Relaxed structures: Ir(001) on MgO(001) (rock salt structure)

The metal film is strained to fit the substrate, and the learned potential PET-MAD placed it. DFT then relaxed the substrate's upper half and the film's two nearest planes, with the rest of the film rigid.

The substrate's slab alone (32 Mg and 32 O atoms), relaxed in r2SCAN+rVV10:
64
Lattice="5.9329 5.9329 0 -5.9329 5.9329 0 0 0 25.643" pbc="T T F"
Mg 0 0 5.54
O -1.483 1.483 5.5
O 1.483 1.483 5.5
Mg -2.967 2.966 5.54
Mg 0 2.966 5.54
Mg 2.967 2.966 5.54
O -4.45 4.45 5.5
O -1.483 4.45 5.5
O 1.483 4.45 5.5
O 4.45 4.45 5.5
Mg -2.966 5.933 5.54
Mg 0 5.933 5.54
Mg 2.966 5.933 5.54
O -1.483 7.416 5.5
O 1.483 7.416 5.5
Mg 0 8.899 5.54
O 0 0 7.622
Mg -1.483 1.483 7.622
Mg 1.483 1.483 7.622
O -2.966 2.966 7.622
O 0 2.966 7.622
O 2.966 2.966 7.622
Mg -4.45 4.45 7.622
Mg -1.483 4.45 7.622
Mg 1.483 4.45 7.622
Mg 4.45 4.45 7.622
O -2.966 5.933 7.622
O 0 5.933 7.622
O 2.966 5.933 7.622
Mg -1.483 7.416 7.622
Mg 1.483 7.416 7.622
O 0 8.899 7.622
Mg 0 0 9.72
O -1.483 1.483 9.72
O 1.483 1.483 9.72
Mg -2.966 2.966 9.72
Mg 0 2.966 9.72
Mg 2.966 2.966 9.72
O -4.45 4.45 9.72
O -1.483 4.45 9.72
O 1.483 4.45 9.72
O 4.45 4.45 9.72
Mg -2.966 5.933 9.72
Mg 0 5.933 9.72
Mg 2.966 5.933 9.72
O -1.483 7.416 9.72
O 1.483 7.416 9.72
Mg 0 8.899 9.72
O 0 0 11.841
Mg -1.483 1.483 11.801
Mg 1.483 1.483 11.801
O -2.967 2.966 11.841
O 0 2.966 11.841
O 2.966 2.967 11.841
Mg -4.45 4.45 11.801
Mg -1.483 4.45 11.801
Mg 1.483 4.45 11.801
Mg 4.45 4.45 11.801
O -2.967 5.933 11.841
O 0 5.933 11.841
O 2.966 5.933 11.841
Mg -1.483 7.416 11.801
Mg 1.483 7.416 11.801
O 0 8.899 11.841

The strained film alone (36 Ir atoms), relaxed in r2SCAN+rVV10:
36
Lattice="5.9329 5.9329 0 -5.9329 5.9329 0 0 0 25.643" pbc="T T F"
Ir -0.73 1.993 14.324
Ir -2.708 3.971 14.324
Ir 1.248 3.971 14.324
Ir -4.685 5.948 14.324
Ir -0.73 5.948 14.324
Ir 3.225 5.948 14.324
Ir -2.708 7.926 14.324
Ir 1.248 7.926 14.324
Ir -0.73 9.904 14.324
Ir 1.248 1.993 16.076
Ir -0.729 3.971 16.076
Ir 3.226 3.971 16.076
Ir -2.707 5.949 16.076
Ir 1.248 5.949 16.076
Ir 5.204 5.949 16.076
Ir -0.729 7.926 16.076
Ir 3.226 7.926 16.076
Ir 1.248 9.904 16.076
Ir -0.729 1.994 17.961
Ir -2.707 3.972 17.961
Ir 1.249 3.972 17.961
Ir -4.684 5.95 17.961
Ir -0.729 5.95 17.961
Ir 3.226 5.95 17.961
Ir -2.707 7.927 17.961
Ir 1.249 7.927 17.961
Ir -0.729 9.905 17.961
Ir 1.249 1.994 19.878
Ir -0.729 3.972 19.878
Ir 3.226 3.972 19.878
Ir -2.707 5.95 19.878
Ir 1.249 5.95 19.878
Ir 5.204 5.95 19.878
Ir -0.729 7.927 19.878
Ir 3.226 7.927 19.878
Ir 1.249 9.905 19.878
